Relaxed point defects in LaSr2Ta3O11 (Imm2)

Each is one defect in a periodic cell, named by the atoms that it adds and removes. Nearby atoms may have rearranged, and its site needn't be the most stable one. Unless it was free, the lattice is the bulk crystal's, which may come from another functional.

Sr in place of one O atom (La4O43Sr9Ta12, charge +4), loosely relaxed in r2SCAN:
68
Lattice="-7.9745 5.6492 0 7.9745 5.6492 0 1.9936 2.8246 -10.5629" pbc="T T T"
O 3.965 11.094 -10.556
Sr -0.051 8.531 -10.475
Sr 4.03 8.476 -10.517
Ta 1.942 11.268 -10.504
O 3.952 5.278 -10.421
O -1.953 7.029 -9.368
O 2.004 6.947 -9.324
O 5.891 7.075 -9.312
O 6.11 9.849 -9.317
O 2.056 12.83 -9.292
O -1.855 9.821 -9.19
O 1.875 9.908 -9.088
Sr -0.104 5.627 -8.463
O 8.016 8.365 -8.062
O 0.047 8.204 -7.872
O -3.98 8.372 -7.87
O 4.003 8.501 -7.888
Ta 6.003 8.479 -7.767
Ta 1.992 2.704 -7.669
Ta -1.988 8.449 -7.724
Ta 2.009 8.533 -7.632
O 1.897 4.544 -7.41
Sr 4.017 5.705 -6.579
O -1.777 4.257 -6.497
Sr -3.93 5.71 -6.394
O 6.03 7.224 -6.36
O -1.962 9.815 -6.399
O -1.907 7.14 -6.335
O 1.984 9.859 -6.329
Sr 0.003 11.37 -6.308
O 2.081 7.232 -6.197
O -6.039 7.441 -6.064
Sr 0.162 5.835 -5.787
La 6.042 8.638 -4.354
O 3.738 4.299 -4.333
La -2.057 8.691 -4.315
O 4.002 9.981 -4.289
La 2.099 8.512 -4.165
O 0.088 9.964 -4.206
O 0.159 4.308 -4.076
O -3.868 7.094 -4.092
O 4.162 7.081 -4.141
O 7.838 7.116 -3.88
O -0.145 7.197 -3.893
La 1.99 2.674 -3.693
Ta 3.938 5.631 -2.954
Ta -3.932 5.646 -2.86
O 5.942 5.263 -2.755
O -5.979 5.869 -2.778
O 1.993 5.993 -2.815
Ta -0.028 11.195 -2.778
Ta 0.002 5.736 -2.714
O -1.958 5.341 -2.631
O 0.526 4.046 -1.575
O -4.273 4.083 -1.585
O 3.678 4.06 -1.492
O 0.178 9.712 -1.426
O -3.909 6.848 -1.272
O 4.07 6.836 -1.337
O -0.067 6.755 -1.075
O -0.071 1.052 -0.974
O -1.925 2.883 -0.242
Ta 0.095 2.878 -0.249
Ta 3.868 8.403 -0.224
Sr 5.848 5.465 -0.111
O -2.01 8.536 -0.088
Sr -5.916 5.52 -0.047
Ta -4.036 8.413 -0.003

Sr in place of one O atom (La4O43Sr9Ta12, charge +3, atomic moments summing to 0.5 μB), relaxed in r2SCAN:
68
Lattice="-7.9745 5.6492 0 7.9745 5.6492 0 1.9936 2.8246 -10.5629" pbc="T T T"
O 3.972 5.556 -10.49
Sr -0.034 8.529 -10.548
Sr 4.037 8.474 -10.504
Ta 1.978 11.315 -10.503
O 2.007 12.909 -9.357
O -1.878 7.032 -9.271
O 5.999 7.097 -9.284
O -1.963 9.81 -9.264
O 5.971 9.887 -9.269
O 1.915 6.93 -9.118
O 2.039 9.932 -9.096
Sr -0.087 5.583 -8.371
O 8.036 8.584 -8.095
O -4.013 8.487 -7.934
O 0.012 8.49 -7.883
O 4.02 8.407 -7.841
Ta 6.012 8.439 -7.77
Ta 1.998 2.733 -7.689
Ta -1.996 8.468 -7.749
Ta 2.002 8.451 -7.683
Sr -3.905 5.575 -6.459
Sr 3.965 5.679 -6.502
Sr 0.004 11.169 -6.465
O -1.801 4.153 -6.412
O 1.881 4.174 -6.442
O -6.005 7.096 -6.369
O -1.89 7.112 -6.38
O 6.078 7.128 -6.399
O -2.042 9.774 -6.372
O 1.919 7.149 -6.265
O 2.056 9.768 -6.3
Sr 0.047 5.693 -5.673
La 1.983 2.779 -4.256
O 3.922 4.237 -4.264
La 6.018 8.385 -4.341
La -2.021 8.533 -4.315
La 2.064 8.56 -4.253
O -0.006 9.91 -4.274
O 3.995 7.028 -4.222
O -3.982 7.052 -4.246
O 4.116 9.914 -4.224
O 8.008 7.042 -4.108
O -0.009 4.199 -3.893
O 0.01 7.184 -3.892
Ta 3.967 5.608 -2.929
Ta -3.944 5.675 -2.914
Ta 0.018 11.197 -2.878
O -5.956 5.548 -2.833
O 5.974 5.591 -2.812
O 1.993 5.648 -2.746
O -1.98 5.747 -2.686
Ta 0.01 5.725 -2.645
O -0.021 9.796 -1.452
O 3.954 4.226 -1.4
O -3.96 4.277 -1.41
O -4.046 7.005 -1.383
O 3.954 6.962 -1.4
O 0.071 1.188 -1.196
O 0.011 4.348 -1.186
O 0.055 6.929 -1.129
Ta 3.91 8.447 -0.191
O -1.962 2.688 -0.13
Ta 0.073 2.802 -0.139
Sr -5.903 5.592 -0.072
Sr 5.93 5.553 -0.146
O 1.994 8.519 -0.058
Ta -3.974 8.447 -0.034
O -1.989 8.443 -0.015

Sr in place of one Ta atom (La4O44Sr9Ta11, charge -3), loosely relaxed in r2SCAN:
68
Lattice="-7.9745 5.6492 0 7.9745 5.6492 0 1.9936 2.8246 -10.5629" pbc="T T T"
O 0.027 5.326 -10.521
Ta 1.978 5.625 -10.517
Ta 5.947 5.659 -10.536
Ta 5.959 11.306 -10.547
Sr -3.961 8.491 -10.437
O 1.847 12.921 -9.7
O 1.808 7.297 -9.421
O 5.582 9.883 -9.268
O -1.618 7.019 -9.209
O 6.113 7.045 -9.174
O -2.193 9.847 -9.213
O 2.231 10.055 -9.17
O 2.546 4.723 -8.994
O 3.927 8.155 -7.956
O 7.7 8.999 -8.021
O -3.726 7.894 -7.941
O 0.039 8.859 -7.947
Ta 1.984 8.53 -7.797
Sr 1.976 2.825 -7.666
Ta -1.949 8.432 -7.672
Ta 5.914 8.529 -7.7
Sr 3.889 5.718 -6.59
O 1.811 7.199 -6.453
Sr 0.029 5.44 -6.399
Sr -4.009 5.863 -6.37
O 2.161 9.804 -6.366
Sr 0.023 11.215 -6.436
O -2.248 4.13 -6.293
O 6.069 7.15 -6.341
O -2.127 9.775 -6.34
O -1.72 7.157 -6.249
O 2.096 4.321 -5.871
O -6.096 6.991 -5.915
La 2 8.567 -4.381
La 2.012 2.867 -4.253
O 3.845 6.976 -4.252
La 5.936 8.322 -4.278
O -0.016 10.006 -4.317
O -0.216 4.263 -4.203
La -1.882 8.396 -4.214
O -3.924 7.027 -4.136
O 0.17 7.064 -4.062
O 4.209 4.161 -4
O 7.959 7.126 -3.953
O 4.04 9.854 -4.05
Ta 3.978 5.624 -2.851
Ta -0.004 5.578 -2.828
Ta -3.977 5.66 -2.802
O 5.963 5.94 -2.752
Ta -0.008 11.27 -2.802
O 2.005 5.352 -2.733
O -5.988 5.455 -2.697
O -1.976 5.911 -2.711
O -0.358 9.607 -1.737
O -0.174 4.129 -1.469
O 3.862 7.054 -1.38
O -3.749 4.321 -1.295
O 4.174 4.348 -1.272
O 0.157 6.835 -1.256
O -4.143 7.017 -1.329
O 0.115 1.112 -1.107
O 2.025 3.088 -0.204
O 2.007 8.78 -0.179
Ta -0.02 8.489 -0.091
Sr 1.976 5.621 -0.022
Sr 5.888 5.642 -0.02
Sr -2.013 5.689 -0.025
O -2.007 8.223 -0.005

Sr in place of one Ta atom (La4O44Sr9Ta11, charge -2, atomic moments summing to 0.8 μB), loosely relaxed in r2SCAN:
68
Lattice="-7.9745 5.6492 0 7.9745 5.6492 0 1.9936 2.8246 -10.5629" pbc="T T T"
O 0.027 5.329 -10.514
Ta 1.974 5.626 -10.533
Ta -2.015 5.662 -10.548
Ta 5.949 5.656 -10.543
Sr -3.971 8.49 -10.453
O 1.853 12.919 -9.671
O 1.826 7.294 -9.415
O -1.639 7.041 -9.235
O 6.09 7.054 -9.187
O -2.217 9.846 -9.204
O 5.581 9.911 -9.235
O 2.231 10.061 -9.16
O 2.503 4.675 -9.006
O 7.724 8.957 -8.03
O -3.757 7.825 -7.913
O 3.927 8.179 -7.923
O 0.018 8.834 -7.943
Ta 1.979 8.526 -7.792
Ta -1.982 8.392 -7.683
Ta 5.93 8.523 -7.712
Sr 1.985 2.821 -7.636
Sr 3.897 5.743 -6.553
Sr -0.106 11.099 -6.571
Sr 0.042 5.447 -6.388
O 1.816 7.203 -6.44
O -2.175 9.748 -6.359
O 2.119 9.829 -6.367
O -2.192 4.127 -6.291
Sr -3.963 5.778 -6.344
O 6.071 7.143 -6.34
O -1.728 7.131 -6.247
O -6.25 6.983 -5.879
O 2.117 4.279 -5.811
La 2.003 8.618 -4.374
O -0.066 10.008 -4.354
La 5.989 8.325 -4.285
O -0.191 4.286 -4.188
O -4.012 7.04 -4.152
O 3.852 7.015 -4.227
La -1.901 8.373 -4.21
O 4.088 9.88 -4.103
La 2.039 3.052 -4.046
O 4.239 4.203 -3.993
O 0.186 7.089 -4.049
O 8.105 7.099 -4.045
Ta -0.013 5.625 -2.811
Ta -3.982 5.657 -2.814
Ta 4.01 5.674 -2.835
O 6 6.013 -2.791
Ta 0.01 11.252 -2.831
O -5.981 5.358 -2.714
O 2.018 5.352 -2.731
O -1.984 5.97 -2.748
O -0.348 9.621 -1.737
O -0.2 4.133 -1.481
O -3.728 4.295 -1.333
O 4.203 4.331 -1.295
O -4.156 6.998 -1.332
O 3.878 7.023 -1.343
O 0.132 1.129 -1.156
O 0.151 6.827 -1.234
O 2.022 3.086 -0.227
O 2.007 8.772 -0.199
Ta -0.015 8.495 -0.072
Sr 1.986 5.628 -0.002
Sr 5.912 5.639 -0.027
Sr -2.015 5.685 -0.031
O -2.008 8.223 0.001

La in place of one O atom (La5O43Sr8Ta12, charge +1), loosely relaxed in r2SCAN:
68
Lattice="-7.9745 5.6492 0 7.9745 5.6492 0 1.9936 2.8246 -10.5629" pbc="T T T"
Sr -0.004 8.563 -10.561
O 0.015 11.317 -10.555
O 4.023 5.507 -10.529
Sr 4.035 8.486 -10.5
Ta 2.03 11.303 -10.496
O -1.938 7.067 -9.265
O 5.978 7.109 -9.282
O 2.028 12.895 -9.328
O -1.892 9.816 -9.235
O 5.948 9.866 -9.244
O 1.95 6.94 -9.078
O 1.98 9.881 -9.094
La -0.052 5.53 -8.511
O 8.018 8.594 -8.09
O -4.003 8.588 -7.916
O 0.003 8.359 -7.845
O 4.006 8.392 -7.8
Ta 6.004 8.445 -7.777
Ta 2.023 2.823 -7.749
Ta 2.007 8.426 -7.681
Ta -1.982 8.466 -7.742
O 1.833 4.216 -6.453
Sr 3.961 5.665 -6.507
O -1.827 4.159 -6.393
Sr -3.944 5.577 -6.414
O -5.991 7.137 -6.408
O 6.073 7.13 -6.389
O -2.001 9.793 -6.361
Sr 0.023 11.213 -6.446
O -1.971 7.129 -6.34
O 2.035 9.758 -6.288
O 1.922 7.135 -6.22
Sr -0.004 5.72 -5.661
La 1.988 2.71 -4.297
O 3.882 4.234 -4.278
La 6.015 8.401 -4.343
La -2.03 8.557 -4.305
O 0.029 9.887 -4.275
O -3.958 7.05 -4.232
O 4.029 7.026 -4.214
O 7.962 7.021 -4.167
La 2.053 8.497 -4.245
O 4.08 9.897 -4.225
O 0.036 4.164 -3.893
O -0.037 7.168 -3.871
Ta -3.933 5.645 -2.882
Ta 3.966 5.599 -2.913
O -5.971 5.679 -2.873
Ta 0.033 11.192 -2.894
O 5.983 5.517 -2.844
O 2.006 5.709 -2.752
O -1.972 5.607 -2.686
Ta 0.02 5.661 -2.607
O 3.962 4.21 -1.415
O -4.115 4.307 -1.424
O 4.001 6.92 -1.382
O -3.959 6.995 -1.374
O 0.028 9.844 -1.434
O 0.025 1.205 -1.26
O 0.003 6.989 -1.172
O 0.092 4.437 -1.084
O -1.971 2.864 -0.296
Sr 5.973 5.48 -0.165
Ta 3.961 8.448 -0.194
Ta 0.075 2.734 -0.125
Sr -5.914 5.601 -0.057
Ta -3.972 8.443 -0.031
O 1.977 8.456 -0.002

La in place of one O atom (La5O43Sr8Ta12, charge +3), loosely relaxed in r2SCAN:
68
Lattice="-7.9745 5.6492 0 7.9745 5.6492 0 1.9936 2.8246 -10.5629" pbc="T T T"
O 3.994 11.33 -10.561
O 3.994 5.512 -10.463
Sr 4.025 8.44 -10.501
Sr -0.016 8.505 -10.53
Ta 1.99 11.301 -10.502
O 2.007 12.905 -9.365
O 5.98 7.091 -9.292
O -1.918 9.791 -9.254
O 6.024 9.894 -9.257
O -1.815 6.982 -9.238
O 1.914 6.962 -9.105
O 1.989 9.939 -9.073
La 0.046 5.492 -8.408
O 8.02 8.564 -8.13
O -3.991 8.496 -7.946
Ta 2.029 2.776 -7.76
O 0.016 8.417 -7.833
O 4.023 8.433 -7.849
Ta 6.013 8.432 -7.773
Ta -1.977 8.475 -7.723
Ta 2.01 8.458 -7.67
O 1.795 4.274 -6.584
Sr -3.916 5.595 -6.462
Sr 3.957 5.683 -6.518
Sr 0.027 11.211 -6.47
O -1.775 4.172 -6.438
O 6.066 7.137 -6.394
O -5.998 7.169 -6.381
O -2.023 9.802 -6.38
O -1.951 7.152 -6.316
O 2.057 9.788 -6.293
O 1.938 7.17 -6.23
Sr -0.008 5.791 -5.618
La 1.954 2.789 -4.294
O 3.881 4.257 -4.31
La 6.015 8.4 -4.346
La -2.035 8.573 -4.283
O -0.004 9.9 -4.307
O 3.997 7.038 -4.186
O -4.001 7.077 -4.214
La 2.061 8.576 -4.236
O 4.126 9.929 -4.235
O 7.992 7.029 -4.13
O -0.017 4.199 -3.9
O -0.004 7.203 -3.812
O -5.963 5.522 -2.859
Ta 3.947 5.592 -2.934
Ta -3.948 5.683 -2.916
Ta 0.017 11.174 -2.905
O 5.964 5.517 -2.836
O 1.987 5.601 -2.724
O -1.992 5.724 -2.669
Ta -0.002 5.684 -2.6
O -0.002 9.803 -1.453
O 3.958 4.184 -1.417
O -4.007 4.263 -1.414
O 3.954 6.93 -1.379
O -4.053 6.977 -1.363
O 0.067 1.192 -1.267
O -0.036 4.389 -1.118
O 0.085 6.949 -1.122
Ta 0.129 2.729 -0.156
Sr 5.946 5.523 -0.174
Ta 3.91 8.442 -0.204
O -1.983 2.716 -0.141
Sr -5.908 5.581 -0.08
Ta -3.946 8.431 -0.034
O -1.982 8.447 -0.027

La in place of one O atom (La5O43Sr8Ta12, charge +5), loosely relaxed in r2SCAN:
68
Lattice="-7.9745 5.6492 0 7.9745 5.6492 0 1.9936 2.8246 -10.5629" pbc="T T T"
O 3.965 5.434 -10.518
Sr 4.068 8.549 -10.524
Ta 1.959 11.319 -10.49
O -1.933 7.085 -9.429
O 5.976 7.137 -9.324
O 6.002 9.95 -9.265
O 2.048 12.865 -9.295
O 2.011 9.797 -9.197
O -1.912 9.859 -9.23
O 1.935 6.473 -8.947
La -0.325 5.733 -8.325
O 8.073 8.632 -8.152
O 0.055 8.327 -8.001
O -4.006 8.448 -7.933
O 4.015 8.412 -7.86
Ta 6.001 8.437 -7.791
Ta -2.043 8.516 -7.775
Ta 1.986 2.674 -7.613
Ta 1.993 8.494 -7.631
O 1.966 4.291 -6.707
Sr 3.99 5.724 -6.556
O -1.778 7.02 -6.604
O -1.732 4.204 -6.47
Sr -3.888 5.617 -6.455
O 6.094 7.181 -6.407
O -2.01 9.755 -6.357
O 2.003 9.814 -6.352
Sr -0.022 11.232 -6.336
O -6.037 7.147 -6.21
O 1.981 7.208 -6.192
Sr 0.28 5.587 -5.612
O 3.801 4.24 -4.286
La 6.022 8.549 -4.348
La -2.008 8.646 -4.266
O 4.008 9.952 -4.302
O 4.118 7.045 -4.194
O -3.831 7.058 -4.241
La 2.076 8.48 -4.177
O 0.098 9.922 -4.198
La 2.008 2.587 -3.979
O 7.859 7.054 -4.027
O -0.124 7.158 -3.934
O 0.14 4.161 -3.803
Ta 3.946 5.599 -2.969
Ta -3.926 5.666 -2.94
O 5.961 5.32 -2.794
O -5.963 5.898 -2.837
O 1.989 5.923 -2.779
Ta -0.013 11.212 -2.819
O -1.982 5.449 -2.666
Ta -0.008 5.765 -2.649
O -4.222 4.151 -1.605
O 3.781 4.163 -1.456
O 4.083 6.883 -1.369
O 0.152 9.815 -1.397
O -3.914 6.941 -1.349
O -0.098 6.992 -1.199
O -0.058 1.161 -1.058
O 0.176 4.423 -1.106
Ta 3.856 8.439 -0.303
O -1.977 2.816 -0.084
Ta 0.067 2.88 -0.142
Sr 5.891 5.517 -0.14
Sr -5.916 5.586 -0.106
O 1.977 8.352 -0.058
Ta -4.003 8.458 -0.064
Sr -2.039 5.792 0.001
O -1.998 8.544 -0.035

La in place of one O atom (La5O43Sr8Ta12, charge +4, atomic moments summing to 0.5 μB), loosely relaxed in r2SCAN:
68
Lattice="-7.9745 5.6492 0 7.9745 5.6492 0 1.9936 2.8246 -10.5629" pbc="T T T"
O 3.975 5.554 -10.455
Sr -0.035 8.524 -10.544
Sr 4.043 8.452 -10.515
Ta 1.969 11.306 -10.499
O -1.823 6.976 -9.259
O 6.016 7.087 -9.295
O -1.954 9.777 -9.275
O 5.976 9.893 -9.271
O 1.999 12.891 -9.348
O 1.865 6.854 -9.085
O 2.036 9.916 -9.091
La -0.095 5.506 -8.377
O 8.034 8.602 -8.161
O 4.017 8.371 -7.856
O -4.01 8.463 -7.937
O 0.019 8.453 -7.871
Ta 5.995 8.413 -7.782
Ta 2.003 2.733 -7.7
Ta -1.995 8.487 -7.737
Ta 1.998 8.474 -7.656
O 1.825 4.273 -6.596
O -1.751 4.184 -6.48
Sr -3.894 5.614 -6.459
Sr 3.957 5.704 -6.511
O -1.883 7.127 -6.367
O 6.087 7.144 -6.39
O -2.038 9.792 -6.383
Sr 0.011 11.195 -6.448
O -6.023 7.158 -6.329
O 2.066 9.802 -6.31
O 1.94 7.193 -6.223
Sr 0.064 5.779 -5.61
O 3.896 4.256 -4.31
La 6.029 8.417 -4.346
La -2.024 8.568 -4.291
O -0.001 9.92 -4.288
La 1.97 2.803 -4.209
O 4.003 7.048 -4.196
O -3.99 7.081 -4.232
La 2.081 8.607 -4.225
O 4.141 9.942 -4.246
O 8.005 7.053 -4.077
O -0.017 4.217 -3.891
O 0.022 7.227 -3.82
Ta 3.96 5.603 -2.951
Ta -3.939 5.693 -2.926
Ta 0.017 11.189 -2.88
O -5.952 5.509 -2.841
O 5.969 5.537 -2.825
O 1.99 5.602 -2.74
O -1.981 5.773 -2.675
Ta 0.006 5.733 -2.62
O -0.024 9.777 -1.45
O 3.953 4.187 -1.421
O -3.94 4.262 -1.425
O 3.946 6.929 -1.392
O -4.079 6.988 -1.378
O 0.078 1.172 -1.19
O -0.029 4.322 -1.179
O 0.087 6.899 -1.092
Sr 5.929 5.515 -0.182
Ta 3.882 8.439 -0.234
O -1.972 2.637 -0.092
Ta 0.099 2.786 -0.139
Sr -5.904 5.576 -0.084
O 1.993 8.527 -0.056
Ta -3.967 8.434 -0.048
O -1.988 8.413 -0.029

La in place of one Ta atom (La5O44Sr8Ta11, charge -2), loosely relaxed in r2SCAN:
68
Lattice="-7.9745 5.6492 0 7.9745 5.6492 0 1.9936 2.8246 -10.5629" pbc="T T T"
La 1.991 5.639 -10.461
O 4.216 6.176 -10.549
Ta -1.97 11.311 -10.549
O 3.95 11.57 -10.519
Sr -3.921 8.403 -10.431
Sr -0.062 8.534 -10.428
O 2.122 9.788 -9.306
O 5.74 9.778 -9.297
O 1.843 12.839 -9.313
O -1.745 7.009 -9.166
O -2.169 9.802 -9.241
O 6.377 7.011 -9.139
O 2.681 4.232 -8.784
O 1.323 7.082 -8.813
O 3.971 8.171 -7.957
O 0.04 3.161 -7.933
O -3.923 7.979 -7.764
Ta 5.965 8.46 -7.791
Ta 1.987 2.793 -7.713
Ta 1.967 8.495 -7.693
O -0.049 8.942 -7.721
Ta -2.004 8.458 -7.647
Sr 3.901 5.706 -6.561
Sr 0.065 5.584 -6.502
O -2.061 4.117 -6.414
Sr -3.96 5.776 -6.407
O 6.045 7.114 -6.395
Sr -0.029 11.16 -6.439
O -6.079 7.127 -6.322
O -1.809 7.131 -6.268
O -2.21 9.772 -6.315
O 2.116 9.858 -6.296
O 2.038 4.105 -6.218
O 1.948 7.237 -6.246
La 5.971 8.284 -4.372
La 2.007 2.93 -4.28
O 3.902 6.989 -4.262
La 2.007 8.589 -4.262
O -4.094 7.025 -4.198
O 0.123 7.072 -4.179
La -1.962 8.351 -4.222
O -0.102 9.884 -4.249
O -0.172 4.232 -4.13
O 4.101 4.2 -4.099
O 8.076 7.059 -4.118
O 4.187 9.871 -4.084
Ta -0.029 5.67 -2.861
Ta 3.962 5.652 -2.862
O 2.016 10.933 -2.868
Ta -0.016 11.27 -2.851
O 1.985 5.279 -2.828
Ta -4.002 5.656 -2.832
O 5.974 5.994 -2.795
O -2.005 6.052 -2.776
O 3.573 7.106 -1.499
O 0.364 7.19 -1.495
O -0.345 9.781 -1.501
O -4.219 7.075 -1.375
O 0.318 0.973 -1.259
O -3.845 4.382 -1.263
O 4.277 4.363 -1.326
O -0.217 4.709 -1.206
O -2.222 2.33 -0.249
Sr 1.967 5.765 -0.103
Ta 0.002 8.462 -0.099
Sr 5.995 5.55 -0.048
O -1.953 8.193 -0.04
Ta 3.967 8.467 -0.023

Ta in place of one O atom (La4O43Sr8Ta13, charge +1), loosely relaxed in r2SCAN:
68
Lattice="-7.9745 5.6492 0 7.9745 5.6492 0 1.9936 2.8246 -10.5629" pbc="T T T"
Sr -3.982 8.262 -10.454
Sr -0.036 8.478 -10.499
Sr 7.998 8.479 -10.516
Sr 3.98 8.571 -10.532
Ta 1.975 5.665 -10.416
Ta 6.003 5.658 -10.396
O 5.776 7.185 -9.263
O 2.042 12.716 -9.266
O 1.849 4.172 -9.202
O -2.039 7.099 -9.248
O 2.217 7.131 -9.22
O 1.789 9.891 -9.184
O 6.187 9.935 -9.155
O -1.848 9.886 -9.118
O 7.954 8.258 -7.856
O -3.984 8.527 -7.868
O 0.013 8.247 -7.841
O 3.984 8.765 -7.848
Ta 1.969 2.763 -7.748
Ta -1.988 8.409 -7.663
Ta 1.992 8.548 -7.675
Ta 5.964 8.539 -7.681
O 1.945 4.114 -6.399
Sr -3.991 5.577 -6.384
Sr 3.999 5.582 -6.412
Sr 0.022 5.732 -6.424
O -5.94 7.093 -6.361
O 5.876 7.185 -6.353
Sr -0.047 11.367 -6.404
O -1.917 4.183 -6.282
O -2.04 7.126 -6.295
O 2.092 7.158 -6.32
O -1.939 9.771 -6.302
O 1.904 9.806 -6.294
La 2.004 2.77 -4.42
La 2.002 8.339 -4.256
La 5.996 8.585 -4.264
O 0.077 4.278 -4.21
O 3.93 4.286 -4.223
O -3.865 7.037 -4.158
O 7.839 7.025 -4.202
La -1.993 8.58 -4.246
O 3.856 9.931 -4.154
O -0.114 7.046 -4.144
O 4.122 7.053 -4.098
O 0.131 9.924 -4.13
Ta 0.051 5.629 -2.851
O 1.998 6.01 -2.854
Ta 3.97 5.635 -2.832
Ta -3.944 5.658 -2.816
Ta -0.021 11.313 -2.824
O -1.977 5.378 -2.676
O 5.967 5.364 -2.659
O -5.983 6.115 -2.644
Ta 1.995 2.479 -1.544
O 0.472 4.115 -1.466
O 3.473 4.092 -1.493
O -0.044 1.439 -1.38
O -4.189 4.261 -1.375
O 0.201 9.922 -1.372
O -0.114 6.863 -1.261
O -3.959 7.053 -1.331
O 4.093 6.844 -1.229
O -1.993 3.021 -0.203
O -2.003 8.664 -0.215
Ta -3.959 2.813 -0.008
O 1.992 8.295 -0.002
Ta -0.029 8.451 -0.036

Ta in place of one O atom (La4O43Sr8Ta13, charge +3), loosely relaxed in r2SCAN:
68
Lattice="-7.9745 5.6492 0 7.9745 5.6492 0 1.9936 2.8246 -10.5629" pbc="T T T"
Sr -0.049 8.498 -10.481
Sr 8.012 8.499 -10.503
Sr 3.975 8.568 -10.535
O 3.988 11.157 -10.504
Ta 1.869 5.675 -10.383
Sr -3.978 8.212 -10.442
Ta -1.873 11.305 -10.35
O 5.88 7.265 -9.355
O -1.972 7.149 -9.298
O 2.096 7.238 -9.335
O 1.98 12.792 -9.339
O 1.896 4.303 -9.116
O -1.903 9.982 -9.051
O 1.766 9.986 -9.147
O 6.225 10.011 -9.133
O 7.969 8.335 -7.859
O -3.982 8.428 -7.896
O 3.986 8.738 -7.908
O 0.002 8.334 -7.835
Ta 1.978 2.738 -7.732
Ta 5.972 8.548 -7.681
Ta 1.992 8.561 -7.668
Ta -1.986 8.375 -7.633
O 1.989 4.082 -6.385
Sr -3.985 5.577 -6.394
Sr 3.999 5.571 -6.403
Sr 0.044 5.669 -6.444
O -5.968 7.053 -6.389
O 2.082 7.148 -6.371
O 5.891 7.176 -6.395
Sr -0.064 11.309 -6.409
O -1.937 4.177 -6.284
O -2.011 7.09 -6.296
O -1.981 9.738 -6.282
O 1.933 9.796 -6.277
La 2 2.719 -4.469
La 1.997 8.334 -4.269
La 5.996 8.583 -4.275
O 0.079 4.267 -4.19
O 3.925 4.267 -4.171
O 7.81 7.028 -4.163
La -2 8.564 -4.233
O -3.847 7.039 -4.135
O -0.102 7.033 -4.139
O 4.118 7.036 -4.111
O 0.128 9.932 -4.138
O 3.856 9.934 -4.145
Ta 0.032 5.64 -2.864
Ta -3.961 5.643 -2.82
Ta 3.951 5.656 -2.846
O 1.996 6.007 -2.847
Ta -0.031 11.288 -2.83
O -5.983 6.201 -2.694
O -1.978 5.403 -2.637
O 5.969 5.399 -2.611
Ta 1.995 2.497 -1.506
O 0.615 4.023 -1.51
O 3.327 4.006 -1.497
O -4.236 4.24 -1.397
O 0.249 9.874 -1.412
O 0.097 1.36 -1.257
O -0.078 6.826 -1.22
O 4.056 6.821 -1.197
O -4.054 7.008 -1.246
O -1.987 3.014 -0.329
O -2.009 8.652 -0.304
Ta -0.005 8.44 -0.037
Ta 3.996 8.452 -0.01

Ta in place of one O atom (La4O43Sr8Ta13, charge +5), loosely relaxed in r2SCAN:
68
Lattice="-7.9745 5.6492 0 7.9745 5.6492 0 1.9936 2.8246 -10.5629" pbc="T T T"
Sr 3.983 8.512 -10.537
Sr 8.002 8.5 -10.5
O 3.984 11.125 -10.482
Ta 5.943 11.266 -10.543
Ta 1.78 5.697 -10.391
Sr -3.978 8.191 -10.447
Sr -0.061 8.506 -10.438
Ta -1.79 11.326 -10.337
O 5.887 7.246 -9.358
O 1.982 12.781 -9.368
O -1.981 7.128 -9.292
O 2.067 7.221 -9.342
O 1.831 4.301 -9.169
O 1.744 9.988 -9.135
O 6.235 10 -9.13
O -1.818 9.997 -9.049
O 7.963 8.297 -7.882
O -3.982 8.476 -7.937
O 3.985 8.712 -7.916
Ta 1.971 2.746 -7.787
O 0 8.298 -7.815
Ta 1.988 8.57 -7.653
Ta 5.974 8.557 -7.665
Ta -1.997 8.397 -7.625
O 1.968 4.123 -6.465
Sr 0.028 5.726 -6.491
Sr -3.982 5.587 -6.432
Sr 3.998 5.604 -6.445
O -5.945 7.08 -6.432
O 5.902 7.192 -6.368
Sr -0.057 11.335 -6.446
O -1.919 4.191 -6.292
O -2.049 7.123 -6.274
O 2.083 7.171 -6.346
O -1.991 9.765 -6.297
O 1.938 9.814 -6.277
La 1.998 2.804 -4.588
La 1.999 8.387 -4.29
La -2.042 8.59 -4.256
La 6.035 8.575 -4.293
O 0.075 4.299 -4.153
O 3.919 4.317 -4.165
O 0.103 9.951 -4.183
O 3.892 9.955 -4.184
O -0.103 7.077 -4.121
O 4.104 7.086 -4.088
O 7.864 7.065 -4.106
O -3.885 7.095 -4.03
Ta 0.035 5.711 -2.886
Ta 3.956 5.717 -2.865
Ta -0.032 11.243 -2.858
Ta -3.935 5.588 -2.84
O 1.993 5.962 -2.797
O -5.977 6.133 -2.698
O -1.984 5.443 -2.597
O 5.981 5.448 -2.602
Ta 2.015 2.35 -1.629
O 0.694 3.843 -1.422
O 3.32 3.835 -1.431
O -4.23 4.213 -1.405
O 0.242 9.838 -1.437
O 0.267 1.367 -1.191
O -0.071 6.786 -1.186
O 4.048 6.799 -1.176
O -4.248 6.988 -1.129
O -1.999 3.017 -0.304
O -2.002 8.643 -0.286
Ta 0.033 8.417 -0.023
